Relaxed structures: ZrC on GaSb(110)

The contact is strained to fit the semiconductor's face, in one or more orientations, and the learned potential PET-MAD chose the terminations. DFT then relaxed each cell, with the semiconductor's middle held.

A periodic cell with two interfaces (C55Ga51Sb49Zr66), relaxed in r2SCAN:
221
Lattice="8.6722 0 0 0 12.2643 0 -3.5483 5.6719 42.3096" pbc="T T T"
Sb 2.168 1.533 1.084
Sb 6.504 1.533 1.084
Ga 0 6.132 1.084
Ga 4.336 6.132 1.084
Sb 2.168 7.665 1.084
Sb 6.504 7.665 1.084
Ga 0 12.264 1.084
Ga 4.336 12.264 1.084
Ga 2.168 3.066 3.252
Ga 6.504 3.066 3.252
Sb 0 4.599 3.252
Sb 4.336 4.599 3.252
Ga 2.168 9.198 3.252
Ga 6.504 9.198 3.252
Sb 0 10.731 3.252
Sb 4.336 10.731 3.252
Sb 2.168 1.533 5.42
Sb 6.504 1.533 5.42
Ga 0 6.132 5.42
Ga 4.336 6.132 5.42
Sb 2.168 7.665 5.42
Sb 6.504 7.665 5.42
Ga 0 12.264 5.42
Ga 4.336 12.264 5.42
Ga 6.862 3.369 7.402
Sb 0.604 4.474 7.472
Sb 4.614 4.773 7.538
Ga 1.863 9.092 7.526
Sb -0.35 10.5 7.488
Sb 3.872 10.791 7.575
Ga 2.771 2.829 7.675
Ga 6.037 9.102 7.662
Sb 7.46 6.854 9.95
Sb 2.252 7.909 9.948
Ga 3.447 2.35 10.05
Sb 5.842 12.324 9.987
Sb 0.744 13.449 9.973
Sb 6.631 3.208 10.097
Ga 1.09 4.851 10.056
Ga 4.479 5.605 10.08
Ga 5.446 8.898 10.082
Ga -0.382 10.653 10.103
Ga 2.984 11.419 10.083
Zr -0.659 4.926 12.347
Zr 2.533 6.035 12.299
Zr 0.158 8.28 12.286
Zr 3.33 9.403 12.318
Zr 1.727 2.717 12.368
Zr 4.857 3.782 12.356
Zr 5.695 7.15 12.373
Zr 6.473 10.523 12.358
Zr 0.987 11.637 12.372
Zr 4.115 12.755 12.389
Zr 7.29 13.806 12.383
C 5.418 1.942 13.539
C -0.126 3.065 13.526
C 3.027 4.192 13.513
C 6.181 5.28 13.512
C 0.673 6.425 13.482
C 3.816 7.532 13.488
C 6.991 8.63 13.509
C 1.481 9.745 13.494
C 4.631 10.887 13.516
C 2.252 13.122 13.539
C -0.881 11.968 13.555
Zr 3.577 2.336 15.025
Zr 6.73 3.444 15.006
Zr 1.209 4.572 15.004
Zr 4.358 5.673 14.999
Zr -1.142 6.799 15.002
Zr 1.998 7.903 14.972
Zr 5.159 9.018 15
Zr -0.355 10.133 14.999
Zr 2.796 11.246 15.017
Zr 5.954 12.367 15.024
Zr 0.431 13.48 15.021
C 1.724 2.709 16.286
C 4.872 3.821 16.283
C -0.641 4.934 16.278
C 2.512 6.049 16.27
C 5.669 7.162 16.275
C 0.15 8.27 16.272
C 3.302 9.387 16.272
C 6.459 10.498 16.278
C 0.943 11.618 16.283
C 4.091 12.737 16.285
C 7.244 13.851 16.293
Zr -0.112 3.08 17.678
Zr 3.041 4.193 17.68
Zr 6.194 5.309 17.67
Zr 0.677 6.421 17.674
Zr 3.828 7.534 17.666
Zr 6.986 8.649 17.672
Zr 1.467 9.761 17.668
Zr 4.621 10.877 17.677
Zr -0.897 11.998 17.679
Zr 2.256 13.112 17.684
Zr 5.409 14.23 17.681
C 6.713 3.451 19.018
C 1.195 4.569 19.017
C 4.348 5.679 19.014
C -1.168 6.792 19.012
C 1.985 7.905 19.007
C 5.138 9.023 19.007
C -0.38 10.137 19.009
C 2.774 11.253 19.009
C 5.926 12.369 19.012
C 0.408 13.484 19.014
C 3.561 14.6 19.016
Zr 5.656 7.162 20.348
Zr 0.141 8.28 20.348
Zr 3.292 9.392 20.345
Zr 6.446 10.514 20.345
Zr 0.929 11.627 20.344
Zr 4.868 3.824 20.36
Zr -0.652 4.935 20.353
Zr 2.506 6.048 20.353
Zr 4.082 12.748 20.357
Zr -1.438 13.861 20.353
Zr 1.717 14.975 20.364
C -0.122 3.085 21.749
C 3.825 7.538 21.745
C -1.698 8.65 21.736
C 1.457 9.768 21.733
C 4.609 10.885 21.738
C -0.917 12.007 21.734
C 2.248 13.119 21.743
C 5.39 14.237 21.747
C 3.03 4.196 21.761
C 6.184 5.314 21.751
C 0.67 6.424 21.755
Zr 6.686 3.45 23.028
Zr 1.178 4.57 23.035
Zr 4.324 5.671 23.037
Zr -1.184 6.796 23.014
Zr 1.968 7.889 23.017
Zr 5.122 9.024 23.001
Zr -0.393 10.15 22.996
Zr 2.748 11.255 22.998
Zr 5.909 12.384 23.02
Zr 0.385 13.479 23.011
Zr 3.551 14.606 23.046
C 0.913 11.626 24.446
C 4.879 3.824 24.543
C -0.651 4.931 24.526
C 5.664 7.186 24.515
C 0.154 8.305 24.495
C 3.305 9.375 24.501
C 6.435 10.556 24.492
C -1.472 13.868 24.492
C 1.726 14.959 24.539
C 2.506 6.039 24.561
C 4.071 12.769 24.555
Zr -1.714 8.687 25.634
Zr 1.428 9.764 25.596
Zr 4.601 10.876 25.634
Zr -0.151 15.333 25.635
Zr 3.006 4.192 25.724
Zr 6.182 5.351 25.663
Zr 0.639 6.428 25.714
Zr 3.81 7.579 25.675
Zr -0.914 12.036 25.657
Zr 2.208 13.083 25.656
Zr 5.39 14.238 25.746
Ga -1.063 7.196 27.881
Ga 1.776 8.178 27.91
Sb 0.887 4.405 28.041
Sb 5.193 8.876 27.982
Sb 0.493 10.956 28.043
Ga 6.074 11.549 27.959
Ga -1.279 14.497 28.044
Ga 3.135 14.541 27.954
Sb 5.06 4.245 28.117
Sb 2.728 7.222 30.286
Ga 5.334 11.924 30.272
Sb 3.087 13.388 30.349
Ga 4.943 5.663 30.417
Sb -1.397 6.941 30.463
Ga 0.816 12.02 30.464
Sb -1.291 13.611 30.543
Ga 0.783 5.461 30.56
Sb 5.15 10.297 32.397
Ga -1.376 8.741 32.465
Ga 2.949 8.784 32.454
Sb 0.78 10.306 32.493
Ga 3.011 14.774 32.607
Sb 5.049 16.44 32.617
Ga -1.384 15.03 32.722
Sb 0.884 16.324 32.733
Sb -1.364 7.237 34.686
Sb 2.979 7.286 34.682
Ga 5.134 11.728 34.67
Ga 0.771 11.791 34.71
Sb -1.409 13.319 34.736
Ga 0.833 5.741 34.763
Ga 5.118 5.727 34.751
Sb 2.976 13.263 34.754
Ga -1.38 8.738 36.889
Ga 2.956 8.738 36.889
Sb 0.788 10.271 36.889
Sb 5.124 10.271 36.889
Ga -1.38 14.87 36.889
Ga 2.956 14.87 36.889
Sb 0.788 16.403 36.889
Sb 5.124 16.403 36.889
Ga 0.788 5.672 39.057
Ga 5.124 5.672 39.057
Sb -1.38 7.205 39.057
Sb 2.956 7.205 39.057
Ga 0.788 11.804 39.057
Ga 5.124 11.804 39.057
Sb -1.38 13.337 39.057
Sb 2.956 13.337 39.057
Ga -1.38 8.738 41.226
Ga 2.956 8.738 41.226
Sb 0.788 10.271 41.226
Sb 5.124 10.271 41.226
Ga -1.38 14.87 41.226
Ga 2.956 14.87 41.226
Sb 0.788 16.403 41.226
Sb 5.124 16.403 41.226

A periodic cell with two interfaces (C40Ga42Sb45Zr48), relaxed in r2SCAN:
175
Lattice="0 6.1322 0 -13.0083 0 0 -5.2134 -2.6871 46.5719" pbc="T T T"
Ga -13.008 0 1.084
Ga -8.672 0 1.084
Ga -4.336 0 1.084
Sb -10.84 1.533 1.084
Sb -6.504 1.533 1.084
Sb -2.168 1.533 1.084
Ga -10.84 3.066 3.252
Ga -6.504 3.066 3.252
Ga -2.168 3.066 3.252
Sb -13.008 4.599 3.252
Sb -8.672 4.599 3.252
Sb -4.336 4.599 3.252
Ga -13.008 0 5.42
Ga -8.672 0 5.42
Ga -4.336 0 5.42
Sb -10.84 1.533 5.42
Sb -6.504 1.533 5.42
Sb -2.168 1.533 5.42
Ga -10.835 3.043 7.614
Ga -6.526 3.075 7.579
Ga -2.155 3.076 7.571
Sb -12.992 4.601 7.602
Sb -8.692 4.611 7.611
Sb -4.337 4.565 7.553
Ga -4.338 -0.041 9.694
Sb -6.476 1.474 9.691
Sb -2.201 1.502 9.701
Ga -13.028 0.033 9.755
Ga -8.669 0.002 9.802
Sb -10.848 1.547 9.823
Ga -6.404 2.951 11.846
Ga -2.232 3.088 11.784
Ga -10.88 3.232 11.925
Sb -8.478 4.554 11.937
Sb -4.35 4.647 11.9
Sb -13.161 4.698 11.95
Sb -6.678 1.964 14.321
Sb -2.478 2.241 14.327
Ga -7.566 -0.819 14.417
Sb -10.609 -0.712 14.417
Ga -14.032 -0.646 14.415
Ga -4.026 -0.611 14.4
Sb -11.281 2.099 14.357
Zr -5.797 0.366 16.637
Zr -2.525 0.385 16.631
Zr -4.171 3.448 16.595
Zr -13.9 3.468 16.646
Zr -12.29 0.404 16.712
Zr -9.047 0.46 16.672
Zr -7.414 3.503 16.701
Zr -10.653 3.542 16.771
C -7.389 1.444 17.818
C -4.165 1.433 17.753
C -13.924 1.461 17.788
C -12.286 4.522 17.831
C -5.79 4.481 17.782
C -2.533 4.451 17.75
C -9.027 4.574 17.834
C -10.671 1.448 17.852
Zr -13.925 -0.643 19.302
Zr -10.66 -0.608 19.328
Zr -7.404 -0.62 19.303
Zr -4.16 -0.649 19.274
Zr -12.296 2.432 19.316
Zr -9.024 2.43 19.325
Zr -5.774 2.419 19.278
Zr -2.542 2.431 19.259
C -2.536 0.391 20.537
C -4.155 3.467 20.539
C -12.297 0.4 20.566
C -9.028 0.411 20.566
C -5.774 0.393 20.551
C -13.923 3.47 20.552
C -10.662 3.47 20.565
C -7.402 3.466 20.558
Zr -13.921 1.407 21.933
Zr -7.4 1.406 21.947
Zr -4.158 1.405 21.928
Zr -12.291 4.474 21.943
Zr -9.029 4.473 21.95
Zr -5.78 4.472 21.933
Zr -2.536 4.468 21.928
Zr -10.66 1.409 21.954
C -13.916 -0.641 23.266
C -10.658 -0.642 23.27
C -7.405 -0.639 23.27
C -4.159 -0.64 23.267
C -15.544 2.423 23.261
C -12.287 2.423 23.269
C -9.032 2.421 23.277
C -5.78 2.422 23.269
Zr -15.543 0.379 24.58
Zr -12.285 0.379 24.584
Zr -9.027 0.381 24.601
Zr -5.785 0.377 24.597
Zr -13.914 3.445 24.582
Zr -10.655 3.446 24.592
Zr -7.406 3.446 24.605
Zr -4.162 3.448 24.589
C -13.916 1.383 25.969
C -10.65 1.378 25.985
C -7.404 1.387 25.996
C -4.165 1.387 25.985
C -15.546 4.449 25.976
C -12.281 4.449 25.974
C -9.025 4.445 25.991
C -5.788 4.45 25.987
Zr -13.911 -0.648 27.207
Zr -10.65 -0.65 27.233
Zr -4.165 -0.645 27.237
Zr -15.543 2.415 27.213
Zr -12.277 2.412 27.218
Zr -7.41 -0.641 27.271
Zr -9.029 2.422 27.255
Zr -5.789 2.422 27.255
C -15.548 0.337 28.701
C -12.277 0.338 28.695
C -13.908 3.396 28.688
C -10.645 3.388 28.722
C -4.18 3.416 28.74
C -9.023 0.333 28.758
C -5.789 0.347 28.755
C -7.405 3.416 28.786
Zr -15.517 -1.705 29.832
Zr -12.29 -1.703 29.832
Zr -13.915 1.358 29.819
Zr -9.062 -1.702 29.918
Zr -5.776 -1.676 29.911
Zr -10.655 1.369 29.87
Zr -7.402 1.377 29.931
Zr -4.157 1.381 29.872
Sb -13.852 -0.634 32.086
Ga -10.803 -0.535 32.143
Ga -7.797 -0.456 32.17
Ga -3.791 -0.466 32.154
Sb -12.251 2.329 32.206
Sb -15.587 2.429 32.197
Sb -5.711 2.53 32.213
Sb -9.009 2.452 32.265
Ga -13.877 3.665 34.502
Sb -11.482 -1.159 34.675
Sb -16.267 -1.141 34.695
Sb -7.399 -1.047 34.733
Ga -9.393 3.404 34.829
Ga -5.368 3.432 34.763
Sb -13.888 1.94 36.647
Ga -16.085 0.436 36.806
Ga -11.707 0.41 36.797
Ga -7.387 0.382 36.943
Sb -9.53 1.876 36.925
Sb -5.259 1.905 36.888
Ga -13.89 3.395 38.914
Sb -7.381 -1.191 39.036
Sb -16.026 -1.136 38.96
Sb -11.755 -1.142 38.963
Ga -9.58 3.481 39.02
Ga -5.187 3.476 39.012
Ga -16.054 0.379 41.152
Ga -11.718 0.379 41.152
Ga -7.381 0.379 41.152
Sb -13.886 1.912 41.152
Sb -9.55 1.912 41.152
Sb -5.213 1.912 41.152
Sb -16.054 -1.154 43.32
Sb -11.718 -1.154 43.32
Sb -7.381 -1.154 43.32
Ga -13.886 3.445 43.32
Ga -9.55 3.445 43.32
Ga -5.213 3.445 43.32
Ga -16.054 0.379 45.488
Ga -11.718 0.379 45.488
Ga -7.381 0.379 45.488
Sb -13.886 1.912 45.488
Sb -9.55 1.912 45.488
Sb -5.213 1.912 45.488
